Relaxed structures from a DFT study of Nb in place of Ga at the 180° domain wall on (21-30) in wurtzite GaN

They can include metastable forms and reference structures, such as a clean host or a free molecule. Learned potentials proposed many of the starting structures, and made any amorphous part.

The defect with the wall at one place (Ga107N108Nb, charge +2), relaxed in r2SCAN+rVV10:
216
Lattice="10.3488 0 0 0 8.4054 0 -0.0001 2.9988 28.1843" pbc="T T T"
N 2.772 0.243 0.396
N 7.946 0.243 0.397
Ga 4.747 0.26 0.417
Ga 9.92 0.259 0.42
N 0.185 2.029 0.747
N 5.359 2.029 0.747
Ga 2.16 2.01 0.76
Ga 7.334 2.011 0.761
N 2.768 5.657 1.445
N 7.942 5.657 1.446
Ga 4.747 5.661 1.466
Ga 9.92 5.661 1.467
N 0.201 7.449 1.764
Ga 2.139 7.441 1.761
N 5.375 7.45 1.763
Ga 7.313 7.441 1.762
Ga 4.725 2.649 2.461
Ga 9.9 2.649 2.462
N 2.785 2.65 2.459
N 7.959 2.65 2.459
N 0.199 4.44 2.805
Ga 2.14 4.445 2.802
N 5.373 4.44 2.804
Ga 7.314 4.445 2.802
N 2.781 8.051 3.491
Ga 4.726 8.055 3.503
N 7.955 8.052 3.491
Ga 9.901 8.055 3.504
N 0.194 1.446 3.841
Ga 2.142 1.442 3.846
N 5.368 1.446 3.841
Ga 7.316 1.442 3.846
N 2.782 5.046 4.532
Ga 4.728 5.046 4.539
N 7.956 5.046 4.532
Ga 9.902 5.046 4.539
N 0.195 6.846 4.876
Ga 2.144 6.847 4.875
N 5.369 6.846 4.876
Ga 7.318 6.847 4.875
N 2.782 2.046 5.575
Ga 4.731 2.045 5.575
N 7.956 2.046 5.575
Ga 9.905 2.045 5.575
N 0.194 3.845 5.918
Ga 2.141 3.846 5.91
N 5.369 3.846 5.918
Ga 7.315 3.846 5.91
N 2.781 7.446 6.609
Ga 4.729 7.45 6.604
N 7.956 7.446 6.609
Ga 9.903 7.449 6.603
Ga 2.139 0.837 6.946
Ga 7.314 0.837 6.946
N 0.193 0.84 6.959
N 5.368 0.841 6.96
Ga 4.727 4.447 7.647
Ga 9.902 4.446 7.647
N 2.786 4.452 7.646
N 7.96 4.452 7.646
N 0.198 6.241 7.991
Ga 2.138 6.243 7.989
N 5.371 6.242 7.992
Ga 7.312 6.243 7.988
N 2.788 1.442 8.688
N 7.963 1.442 8.687
Ga 4.726 1.451 8.689
Ga 9.9 1.45 8.688
N 0.181 3.235 9.004
Ga 2.16 3.23 8.983
N 5.354 3.235 9.005
Ga 7.333 3.231 8.982
N 2.771 6.862 9.704
Ga 4.747 6.882 9.689
N 7.945 6.863 9.703
Ga 9.92 6.882 9.687
Ga 2.16 8.632 10.033
Ga 7.333 8.633 10.033
N 0.185 8.649 10.054
N 5.359 8.65 10.056
N 2.222 3.844 10.84
N 7.397 3.844 10.838
Ga 0.249 3.86 10.827
Ga 5.423 3.861 10.83
Ga 2.838 5.611 11.172
N 4.812 5.63 11.189
Ga 8.009 5.612 11.171
N 9.985 5.628 11.185
Ga 0.251 9.263 11.878
N 2.229 9.257 11.89
Ga 5.426 9.263 11.882
N 7.405 9.257 11.888
Ga 2.864 2.635 12.173
N 4.801 2.647 12.209
Ga 8.035 2.636 12.173
N 9.974 2.646 12.207
Ga 0.28 6.254 12.862
N 2.219 6.252 12.903
Ga 5.453 6.252 12.874
N 7.394 6.252 12.9
Ga 2.867 8.047 13.218
Ga 8.036 8.046 13.218
N 9.98 8.041 13.248
N 4.808 8.043 13.252
Ga 0.286 3.249 13.912
N 2.229 3.247 13.939
Ga 5.456 3.25 13.921
N 7.403 3.247 13.937
Ga 2.875 5.042 14.253
N 4.818 5.049 14.287
Ga 8.036 5.043 14.256
N 9.987 5.046 14.279
Ga 0.287 8.649 14.947
N 2.23 8.645 14.983
Ga 5.46 8.649 14.961
N 7.407 8.646 14.98
Ga 2.877 2.039 15.291
N 4.822 2.045 15.326
Ga 8.037 2.042 15.294
N 9.99 2.044 15.317
Ga 0.303 5.683 15.94
N 2.236 5.649 16.021
Ga 5.458 5.655 15.994
N 7.412 5.652 16.014
Ga 2.886 7.455 16.346
Ga 8.042 7.454 16.347
N 4.827 7.449 16.369
N 9.997 7.45 16.37
Ga 0.305 2.593 17.015
Ga 5.46 2.632 17.044
N 2.239 2.643 17.06
N 7.415 2.638 17.057
Ga 2.908 4.43 17.342
N 4.836 4.448 17.412
Ga 7.98 4.44 17.373
N 9.999 4.444 17.398
N 2.241 8.049 18.103
Ga 0.307 8.091 18.054
Ga 5.462 8.05 18.087
N 7.418 8.052 18.099
Ga 2.892 9.856 18.445
Ga 8.041 9.855 18.445
N 4.832 9.85 18.45
N 10.001 9.861 18.452
Nb 0.258 5.046 19.145
N 2.21 5.045 19.142
Ga 5.461 5.044 19.143
N 7.443 5.045 19.143
N 4.837 6.846 19.492
Ga 2.908 6.904 19.506
Ga 7.982 6.876 19.501
N 10 6.867 19.496
Ga 0.309 10.387 20.195
N 2.243 10.447 20.185
Ga 5.461 10.436 20.19
N 7.417 10.441 20.184
N 4.836 3.847 20.53
N 9.998 3.835 20.542
Ga 2.909 3.812 20.584
Ga 7.981 3.829 20.562
N 2.239 7.446 21.227
N 7.414 7.448 21.233
Ga 5.459 7.448 21.251
Ga 0.305 7.473 21.303
N 4.827 9.249 21.575
Ga 2.886 9.251 21.603
Ga 8.037 9.251 21.6
N 9.993 9.253 21.583
N 2.237 4.444 22.267
Ga 5.457 4.447 22.296
N 7.411 4.445 22.273
Ga 0.304 4.452 22.356
Ga 2.883 6.248 22.643
N 4.824 6.246 22.616
Ga 8.04 6.247 22.641
N 9.994 6.244 22.616
N 2.232 9.848 23.311
Ga 5.456 9.847 23.335
N 7.406 9.848 23.313
Ga 0.286 9.85 23.349
Ga 2.878 3.238 23.684
N 4.819 3.245 23.655
Ga 8.038 3.24 23.681
N 9.988 3.241 23.662
N 2.227 6.843 24.347
N 7.403 6.843 24.349
Ga 5.455 6.849 24.373
Ga 0.282 6.852 24.386
Ga 2.871 8.64 24.716
N 4.815 8.645 24.697
Ga 8.04 8.641 24.716
N 9.988 8.645 24.698
Ga 0.278 3.845 25.43
N 2.219 3.85 25.385
Ga 5.451 3.846 25.417
N 7.393 3.85 25.387
N 4.807 5.641 25.732
N 9.98 5.639 25.734
Ga 2.867 5.641 25.761
Ga 8.038 5.641 25.761
N 2.212 9.245 26.426
N 7.387 9.245 26.428
Ga 0.275 9.255 26.463
Ga 5.449 9.255 26.459
N 4.817 11.039 26.746
N 9.99 11.037 26.749
Ga 2.84 11.033 26.755
Ga 8.01 11.034 26.756
N 2.224 6.261 27.445
N 7.399 6.261 27.447
Ga 0.249 6.279 27.464
Ga 5.424 6.279 27.461
Ga 2.836 8.03 27.805
N 4.81 8.047 27.795
Ga 8.009 8.03 27.805
N 9.984 8.047 27.796

The defect with the wall at one place (Ga107N108Nb, charge +2), relaxed in r2SCAN+rVV10:
216
Lattice="10.3488 0 0 0 8.4054 0 -0.0001 2.9988 28.1843" pbc="T T T"
N 2.792 0.243 0.389
N 7.967 0.243 0.39
Ga 4.766 0.26 0.38
Ga 9.941 0.259 0.377
N 0.204 2.028 0.736
Ga 2.18 2.011 0.721
N 5.377 2.03 0.74
Ga 7.351 2.01 0.722
N 2.784 5.656 1.439
Ga 4.763 5.662 1.432
N 7.96 5.656 1.44
Ga 9.938 5.662 1.428
Ga 2.154 7.44 1.723
Ga 7.325 7.439 1.723
N 0.215 7.451 1.758
N 5.388 7.451 1.76
Ga 4.736 2.651 2.424
Ga 9.908 2.653 2.412
N 2.795 2.651 2.451
N 7.97 2.651 2.453
N 0.208 4.44 2.799
Ga 2.152 4.446 2.768
N 5.381 4.442 2.803
Ga 7.321 4.446 2.768
N 2.785 8.051 3.487
Ga 4.731 8.055 3.471
N 7.959 8.052 3.49
Ga 9.902 8.054 3.462
N 0.2 1.445 3.829
Ga 2.151 1.442 3.806
N 5.37 1.448 3.837
Ga 7.313 1.442 3.802
N 2.78 5.045 4.53
Ga 4.728 5.048 4.511
N 7.958 5.045 4.533
Ga 9.9 5.048 4.496
Ga 2.15 6.846 4.844
Ga 7.31 6.844 4.841
N 0.197 6.848 4.868
N 5.366 6.849 4.876
Ga 4.729 2.054 5.543
Ga 9.884 2.081 5.49
N 7.95 2.049 5.571
N 2.775 2.051 5.564
N 0.19 3.849 5.919
N 5.36 3.849 5.919
Ga 2.145 3.854 5.897
Ga 7.301 3.855 5.896
N 2.771 7.442 6.607
Ga 4.727 7.437 6.593
N 7.947 7.449 6.61
Ga 9.882 7.397 6.565
N 0.189 0.843 6.947
Ga 2.207 0.839 6.922
Ga 7.278 0.83 6.892
N 5.35 0.847 6.961
Ga 4.724 4.449 7.636
N 2.768 4.451 7.648
Ga 9.88 4.49 7.602
N 7.945 4.449 7.653
N 5.354 6.248 8
N 0.185 6.26 8.001
Ga 2.145 6.254 7.995
Ga 7.294 6.256 7.994
N 2.743 1.444 8.692
Ga 4.725 1.443 8.692
N 7.975 1.445 8.693
Nb 9.927 1.446 8.694
N 5.348 3.245 9.042
N 0.187 3.266 9.046
Ga 2.204 3.275 9.05
Ga 7.277 3.304 9.056
N 2.768 6.84 9.734
Ga 4.725 6.835 9.739
N 7.943 6.846 9.734
Ga 9.876 6.785 9.744
N 0.188 8.639 10.09
Ga 2.205 8.634 10.111
Ga 7.277 8.616 10.134
N 5.349 8.651 10.08
N 2.771 3.847 10.782
Ga 4.726 3.847 10.8
N 7.947 3.845 10.776
Ga 9.881 3.872 10.852
N 5.359 5.648 11.124
N 0.193 5.652 11.132
Ga 2.148 5.65 11.149
Ga 7.3 5.651 11.152
N 2.774 9.249 11.822
N 7.949 9.249 11.816
Ga 4.728 9.251 11.845
Ga 9.883 9.257 11.904
N 0.192 2.643 12.165
Ga 2.146 2.646 12.19
N 5.362 2.645 12.165
Ga 7.303 2.647 12.192
N 2.78 6.247 12.861
Ga 4.73 6.247 12.884
N 7.954 6.247 12.86
Ga 9.9 6.249 12.898
N 0.198 8.046 13.211
Ga 2.148 8.044 13.23
N 5.367 8.049 13.203
Ga 7.308 8.043 13.233
N 2.783 3.242 13.897
Ga 4.731 3.248 13.922
N 7.959 3.242 13.896
Ga 9.904 3.251 13.935
N 0.199 5.044 14.246
N 5.372 5.044 14.245
Ga 2.146 5.04 14.264
Ga 7.315 5.04 14.265
N 2.794 8.654 14.935
N 7.968 8.655 14.933
Ga 9.908 8.65 14.979
Ga 4.736 8.65 14.966
N 0.207 2.039 15.282
Ga 2.149 2.04 15.31
N 5.38 2.04 15.28
Ga 7.32 2.041 15.31
N 2.801 5.644 15.976
N 7.975 5.644 15.974
Ga 4.739 5.654 16.008
Ga 9.912 5.654 16.012
N 0.198 7.436 16.297
Ga 2.178 7.433 16.304
N 5.37 7.439 16.295
Ga 7.348 7.432 16.303
N 2.789 2.66 16.995
Ga 4.764 2.679 17.01
N 7.964 2.66 16.994
Ga 9.939 2.679 17.013
N 0.204 4.446 17.345
N 5.378 4.447 17.344
Ga 2.179 4.43 17.354
Ga 7.352 4.429 17.353
N 2.243 8.046 18.13
N 7.417 8.046 18.128
Ga 5.442 8.063 18.15
Ga 0.269 8.063 18.153
Ga 2.856 9.814 18.494
N 4.831 9.833 18.48
Ga 8.028 9.814 18.494
N 10.004 9.832 18.48
Ga 0.269 5.059 19.201
N 2.247 5.055 19.179
Ga 5.443 5.059 19.2
N 7.422 5.054 19.178
Ga 2.877 6.839 19.495
N 4.814 6.848 19.496
Ga 8.05 6.839 19.494
N 9.988 6.847 19.497
Ga 0.29 10.452 20.195
N 2.23 10.454 20.192
Ga 5.464 10.452 20.194
N 7.405 10.454 20.192
Ga 2.875 3.844 20.535
N 4.817 3.838 20.538
Ga 8.049 3.844 20.535
N 9.991 3.838 20.538
N 2.235 7.449 21.225
N 7.409 7.449 21.224
Ga 0.289 7.453 21.237
Ga 5.463 7.453 21.237
Ga 2.874 9.246 21.579
N 4.821 9.25 21.575
Ga 8.048 9.246 21.579
N 9.996 9.25 21.575
Ga 0.288 4.444 22.273
N 2.234 4.444 22.266
Ga 5.462 4.444 22.273
N 7.408 4.444 22.266
Ga 2.872 6.245 22.608
N 4.821 6.244 22.61
Ga 8.046 6.245 22.608
N 9.995 6.244 22.609
Ga 0.285 9.849 23.308
N 2.234 9.849 23.308
Ga 5.459 9.849 23.309
N 7.408 9.849 23.309
Ga 2.875 3.244 23.644
Ga 8.05 3.244 23.644
N 4.822 3.244 23.652
N 9.996 3.244 23.652
Ga 0.287 6.848 24.337
N 2.235 6.844 24.343
Ga 5.462 6.848 24.338
N 7.409 6.844 24.343
Ga 2.877 8.641 24.68
N 4.822 8.644 24.694
Ga 8.051 8.641 24.68
N 9.997 8.644 24.693
Ga 0.289 3.845 25.381
Ga 5.463 3.845 25.382
N 2.23 3.85 25.38
N 7.405 3.85 25.38
Ga 2.878 5.641 25.722
N 4.819 5.64 25.726
Ga 8.052 5.641 25.723
N 9.993 5.64 25.725
N 2.227 9.246 26.422
N 7.402 9.246 26.422
Ga 0.29 9.254 26.422
Ga 5.464 9.254 26.423
Ga 2.857 11.034 26.717
N 4.836 11.039 26.74
Ga 8.031 11.034 26.717
N 10.01 11.039 26.739
Ga 0.27 6.28 27.421
N 2.245 6.261 27.437
Ga 5.443 6.28 27.424
N 7.418 6.261 27.438
Ga 2.857 8.031 27.767
N 4.831 8.048 27.791
Ga 8.03 8.03 27.767
N 10.005 8.047 27.789

The defect with the wall at one place (Ga107N108Nb, charge +2), relaxed in r2SCAN+rVV10:
216
Lattice="10.3488 0 0 0 8.4054 0 -0.0001 2.9988 28.1843" pbc="T T T"
N 2.781 0.243 0.39
N 7.955 0.243 0.39
Ga 4.755 0.259 0.395
Ga 9.93 0.259 0.395
N 0.193 2.028 0.74
Ga 2.168 2.011 0.74
N 5.367 2.028 0.741
Ga 7.343 2.011 0.74
N 2.777 5.657 1.44
Ga 4.756 5.661 1.445
N 7.951 5.657 1.44
Ga 9.93 5.66 1.445
Ga 2.147 7.441 1.74
Ga 7.321 7.441 1.74
N 0.209 7.449 1.757
N 5.383 7.449 1.757
Ga 4.733 2.648 2.44
Ga 9.907 2.648 2.439
N 2.792 2.65 2.453
N 7.966 2.65 2.453
N 0.206 4.439 2.798
Ga 2.148 4.445 2.78
N 5.38 4.44 2.799
Ga 7.322 4.445 2.78
N 2.788 8.051 3.487
Ga 4.733 8.054 3.482
N 7.962 8.051 3.486
Ga 9.908 8.054 3.481
N 0.201 1.446 3.836
Ga 2.148 1.442 3.824
N 5.375 1.446 3.837
Ga 7.322 1.442 3.824
N 2.788 5.046 4.527
Ga 4.734 5.046 4.519
N 7.962 5.046 4.527
Ga 9.908 5.046 4.516
N 0.201 6.845 4.87
Ga 2.15 6.846 4.855
N 5.375 6.846 4.872
Ga 7.323 6.846 4.854
N 2.787 2.046 5.57
Ga 4.736 2.045 5.556
N 7.962 2.046 5.57
Ga 9.91 2.044 5.553
N 0.2 3.845 5.91
Ga 2.146 3.846 5.888
N 5.373 3.846 5.914
Ga 7.318 3.845 5.888
N 2.785 7.445 6.606
Ga 4.733 7.45 6.586
N 7.961 7.445 6.606
Ga 9.907 7.45 6.582
Ga 2.144 0.836 6.925
Ga 7.317 0.836 6.926
N 0.198 0.841 6.956
N 5.372 0.841 6.957
Ga 4.733 4.448 7.63
Ga 9.902 4.45 7.619
N 2.79 4.453 7.64
N 7.963 4.452 7.64
N 0.201 6.24 7.988
Ga 2.144 6.243 7.973
N 5.375 6.243 7.989
Ga 7.313 6.243 7.97
N 2.794 1.441 8.685
Ga 4.734 1.45 8.675
N 7.965 1.442 8.684
Ga 9.898 1.449 8.666
N 0.186 3.234 8.992
Ga 2.17 3.227 8.958
N 5.356 3.238 9.005
Ga 7.333 3.23 8.961
N 2.774 6.857 9.704
Ga 4.753 6.882 9.678
N 7.946 6.86 9.701
Ga 9.912 6.883 9.665
N 0.189 8.648 10.046
Ga 2.17 8.627 10.014
Ga 7.332 8.631 10.018
N 5.361 8.651 10.058
N 2.224 3.846 10.839
N 7.411 3.848 10.83
Ga 0.262 3.899 10.77
Ga 5.429 3.867 10.819
Ga 2.855 5.617 11.174
N 4.824 5.633 11.19
Ga 8.005 5.623 11.173
N 9.987 5.637 11.195
Ga 0.263 9.213 11.861
N 7.42 9.249 11.884
N 2.231 9.254 11.889
Ga 5.432 9.25 11.884
Ga 2.898 2.618 12.124
N 4.816 2.648 12.212
Ga 7.977 2.632 12.162
N 9.982 2.645 12.196
Ga 0.301 6.294 12.849
N 2.228 6.253 12.906
Ga 5.453 6.253 12.883
N 7.402 6.256 12.903
Ga 2.882 8.056 13.24
Ga 8.032 8.053 13.244
N 4.817 8.045 13.256
N 9.984 8.053 13.262
N 2.2 3.247 13.943
Ga 5.456 3.248 13.945
N 7.436 3.245 13.94
Nb 0.253 3.251 13.947
N 4.83 5.047 14.292
Ga 2.902 5.101 14.307
Ga 7.976 5.073 14.301
N 9.994 5.069 14.299
Ga 0.306 8.587 15.002
N 2.238 8.645 14.986
Ga 5.457 8.636 14.994
N 7.411 8.64 14.987
N 4.831 2.047 15.328
N 9.996 2.036 15.342
Ga 2.902 2.01 15.383
Ga 7.975 2.031 15.359
N 2.236 5.646 16.027
Ga 5.456 5.647 16.049
N 7.411 5.648 16.033
Ga 0.302 5.673 16.105
N 4.824 7.448 16.375
Ga 2.883 7.451 16.402
Ga 8.034 7.451 16.399
N 9.989 7.452 16.385
N 2.236 2.644 17.067
Ga 5.455 2.647 17.095
N 7.41 2.644 17.073
Ga 0.303 2.653 17.158
Ga 2.882 4.448 17.442
N 4.823 4.446 17.415
Ga 8.038 4.447 17.44
N 9.993 4.444 17.416
N 2.231 8.048 18.109
Ga 5.458 8.047 18.132
N 7.406 8.048 18.111
Ga 0.288 8.05 18.147
Ga 2.877 9.842 18.488
N 4.819 9.848 18.454
Ga 8.036 9.844 18.485
N 9.987 9.845 18.463
N 2.228 5.045 19.146
N 7.405 5.046 19.148
Ga 5.456 5.047 19.173
Ga 0.283 5.05 19.187
Ga 2.87 6.845 19.519
N 4.816 6.846 19.494
Ga 8.039 6.846 19.519
N 9.989 6.846 19.496
Ga 0.28 10.449 20.226
N 2.226 10.45 20.189
Ga 5.453 10.45 20.212
N 7.401 10.449 20.191
N 4.814 3.844 20.533
N 9.987 3.843 20.535
Ga 2.868 3.844 20.555
Ga 8.038 3.844 20.555
N 2.225 7.447 21.228
Ga 5.451 7.448 21.248
N 7.399 7.447 21.229
Ga 0.278 7.447 21.252
Ga 2.865 9.246 21.595
N 4.812 9.247 21.574
Ga 8.036 9.246 21.595
N 9.985 9.245 21.578
Ga 0.276 4.445 22.288
N 2.223 4.445 22.266
Ga 5.45 4.445 22.284
N 7.398 4.445 22.267
Ga 2.864 6.244 22.629
N 4.811 6.244 22.613
Ga 8.036 6.244 22.629
N 9.984 6.243 22.614
Ga 0.274 9.848 23.328
N 2.222 9.848 23.309
Ga 5.448 9.848 23.325
N 7.397 9.848 23.31
Ga 2.865 3.243 23.661
N 4.81 3.244 23.651
Ga 8.038 3.243 23.661
N 9.984 3.243 23.652
N 2.222 6.844 24.346
N 7.397 6.844 24.346
Ga 0.275 6.847 24.357
Ga 5.45 6.847 24.356
Ga 2.865 8.641 24.698
N 4.81 8.644 24.694
Ga 8.038 8.641 24.699
N 9.984 8.643 24.695
Ga 0.276 3.844 25.398
N 2.218 3.85 25.38
Ga 5.45 3.844 25.397
N 7.392 3.85 25.381
Ga 2.865 5.641 25.741
N 4.806 5.639 25.728
Ga 8.039 5.641 25.741
N 9.98 5.639 25.728
N 2.214 9.246 26.423
N 7.389 9.246 26.424
Ga 0.277 9.254 26.44
Ga 5.451 9.254 26.439
Ga 2.842 11.034 26.734
N 4.821 11.038 26.74
Ga 8.017 11.034 26.734
N 9.995 11.038 26.741
Ga 0.255 6.278 27.441
N 2.23 6.261 27.441
Ga 5.43 6.278 27.441
N 7.405 6.261 27.441
Ga 2.843 8.031 27.784
N 4.817 8.046 27.79
Ga 8.017 8.031 27.784
N 9.991 8.046 27.79

The defect with the wall at one place (Ga107N108Nb, charge +2), relaxed in r2SCAN+rVV10:
216
Lattice="10.3488 0 0 0 8.4054 0 -0.0001 2.9988 28.1843" pbc="T T T"
N 2.782 0.243 0.391
N 7.957 0.243 0.391
Ga 4.757 0.259 0.396
Ga 9.931 0.258 0.396
N 0.195 2.028 0.74
Ga 2.17 2.011 0.739
N 5.369 2.028 0.74
Ga 7.344 2.011 0.739
N 2.779 5.657 1.441
Ga 4.758 5.66 1.446
N 7.953 5.657 1.44
Ga 9.932 5.66 1.445
Ga 2.149 7.441 1.741
Ga 7.323 7.441 1.74
N 0.211 7.449 1.757
N 5.385 7.449 1.758
Ga 4.735 2.649 2.439
Ga 9.909 2.648 2.438
N 2.794 2.65 2.453
N 7.969 2.65 2.452
N 0.208 4.439 2.799
Ga 2.15 4.445 2.783
N 5.382 4.44 2.801
Ga 7.324 4.445 2.782
N 2.79 8.051 3.487
Ga 4.736 8.054 3.483
N 7.965 8.051 3.487
Ga 9.91 8.053 3.482
N 0.204 1.445 3.833
Ga 2.151 1.442 3.823
N 5.378 1.446 3.835
Ga 7.325 1.442 3.822
N 2.791 5.046 4.53
Ga 4.737 5.047 4.52
N 7.965 5.046 4.529
Ga 9.911 5.047 4.517
N 0.204 6.846 4.873
Ga 2.153 6.847 4.856
N 5.378 6.847 4.874
Ga 7.326 6.847 4.855
Ga 9.912 2.043 5.549
N 2.791 2.046 5.567
Ga 4.738 2.045 5.552
N 7.965 2.046 5.566
N 0.204 3.842 5.911
Ga 2.152 3.844 5.895
N 5.377 3.844 5.915
Ga 7.324 3.845 5.894
N 2.789 7.448 6.609
Ga 4.738 7.449 6.592
N 7.964 7.448 6.608
Ga 9.913 7.448 6.588
Ga 2.149 0.843 6.926
Ga 7.321 0.842 6.924
N 0.202 0.843 6.952
N 5.375 0.844 6.954
N 2.787 4.443 7.649
Ga 4.734 4.449 7.624
N 7.964 4.444 7.647
Ga 9.909 4.45 7.612
N 0.201 6.243 7.994
Ga 2.148 6.241 7.965
N 5.373 6.245 7.996
Ga 7.317 6.241 7.963
Ga 4.736 1.444 8.669
Ga 9.904 1.443 8.66
N 2.792 1.451 8.682
N 7.966 1.45 8.68
N 0.205 3.237 9.025
Ga 2.149 3.241 9.012
N 5.376 3.241 9.031
Ga 7.311 3.238 8.999
N 2.793 6.843 9.727
N 7.969 6.845 9.722
Ga 4.734 6.855 9.713
Ga 9.902 6.855 9.702
N 0.187 8.639 10.035
Ga 2.173 8.632 10.002
N 5.359 8.641 10.046
Ga 7.335 8.633 10.003
N 2.778 3.858 10.747
Ga 4.759 3.887 10.718
N 7.949 3.864 10.74
Ga 9.896 3.914 10.664
N 0.189 5.649 11.097
Ga 2.175 5.631 11.067
Ga 7.332 5.646 11.066
N 5.364 5.652 11.097
Ga 0.26 9.212 11.847
N 2.223 9.243 11.882
Ga 5.43 9.25 11.868
N 7.417 9.245 11.871
Ga 2.88 2.588 12.178
N 4.837 2.63 12.232
Ga 7.932 2.622 12.188
N 10.007 2.629 12.219
Ga 0.265 6.303 12.899
N 2.231 6.256 12.931
Ga 5.428 6.261 12.925
N 7.418 6.262 12.922
Ga 2.878 8.044 13.234
Ga 8.028 8.05 13.236
N 4.811 8.051 13.251
N 9.975 8.066 13.26
Nb 0.25 3.249 13.942
N 2.203 3.247 13.944
Ga 5.453 3.245 13.941
N 7.428 3.251 13.943
N 4.82 5.04 14.295
Ga 2.896 5.101 14.301
Ga 7.974 5.078 14.296
N 9.982 5.068 14.299
Ga 0.304 8.594 15.001
N 2.236 8.647 14.982
Ga 5.454 8.64 14.992
N 7.407 8.643 14.982
N 4.829 2.049 15.332
N 9.992 2.035 15.343
Ga 2.902 2.007 15.388
Ga 7.975 2.029 15.36
N 2.233 5.643 16.027
N 7.407 5.646 16.033
Ga 5.454 5.647 16.053
Ga 0.301 5.673 16.107
Ga 2.879 7.45 16.398
N 4.821 7.448 16.371
Ga 8.03 7.452 16.394
N 9.986 7.452 16.381
N 2.232 2.644 17.068
Ga 5.454 2.647 17.096
N 7.408 2.646 17.072
Ga 0.299 2.653 17.156
Ga 2.879 4.448 17.442
N 4.82 4.446 17.416
Ga 8.036 4.448 17.44
N 9.99 4.444 17.416
N 2.229 8.047 18.107
Ga 5.455 8.047 18.13
N 7.404 8.048 18.108
Ga 0.285 8.051 18.145
Ga 2.874 9.842 18.488
N 4.817 9.848 18.454
Ga 8.034 9.844 18.484
N 9.985 9.845 18.462
N 2.226 5.045 19.147
N 7.402 5.046 19.149
Ga 5.454 5.048 19.174
Ga 0.281 5.05 19.187
Ga 2.868 6.845 19.518
N 4.814 6.847 19.493
Ga 8.037 6.846 19.517
N 9.987 6.847 19.495
Ga 0.278 10.449 20.225
N 2.224 10.449 20.189
Ga 5.451 10.449 20.212
N 7.399 10.449 20.191
N 4.812 3.844 20.533
N 9.985 3.842 20.535
Ga 2.866 3.844 20.555
Ga 8.037 3.844 20.555
N 2.223 7.447 21.227
Ga 5.45 7.448 21.247
N 7.398 7.447 21.228
Ga 0.276 7.447 21.251
Ga 2.864 9.245 21.595
N 4.81 9.247 21.575
Ga 8.035 9.246 21.595
N 9.983 9.245 21.578
Ga 0.275 4.445 22.288
N 2.222 4.445 22.266
Ga 5.449 4.445 22.284
N 7.397 4.445 22.267
Ga 2.863 6.244 22.628
N 4.81 6.244 22.612
Ga 8.036 6.244 22.628
N 9.984 6.243 22.613
Ga 0.273 9.847 23.328
N 2.222 9.848 23.309
Ga 5.447 9.848 23.325
N 7.396 9.848 23.31
Ga 2.864 3.243 23.661
N 4.81 3.244 23.651
Ga 8.037 3.243 23.661
N 9.984 3.243 23.652
N 2.222 6.844 24.345
N 7.397 6.844 24.346
Ga 0.275 6.847 24.356
Ga 5.449 6.847 24.355
Ga 2.865 8.641 24.698
N 4.81 8.644 24.694
Ga 8.038 8.641 24.698
N 9.984 8.643 24.695
Ga 0.276 3.844 25.398
N 2.218 3.85 25.381
Ga 5.45 3.844 25.397
N 7.392 3.85 25.381
Ga 2.866 5.641 25.74
N 4.806 5.639 25.727
Ga 8.04 5.641 25.741
N 9.981 5.639 25.728
N 2.215 9.245 26.424
N 7.389 9.245 26.424
Ga 0.277 9.254 26.44
Ga 5.452 9.254 26.44
Ga 2.843 11.034 26.734
N 4.822 11.038 26.741
Ga 8.017 11.034 26.735
N 9.996 11.038 26.741
Ga 0.256 6.278 27.44
N 2.232 6.261 27.44
Ga 5.43 6.278 27.44
N 7.406 6.261 27.44
Ga 2.844 8.031 27.785
N 4.818 8.046 27.791
Ga 8.018 8.031 27.785
N 9.992 8.046 27.79
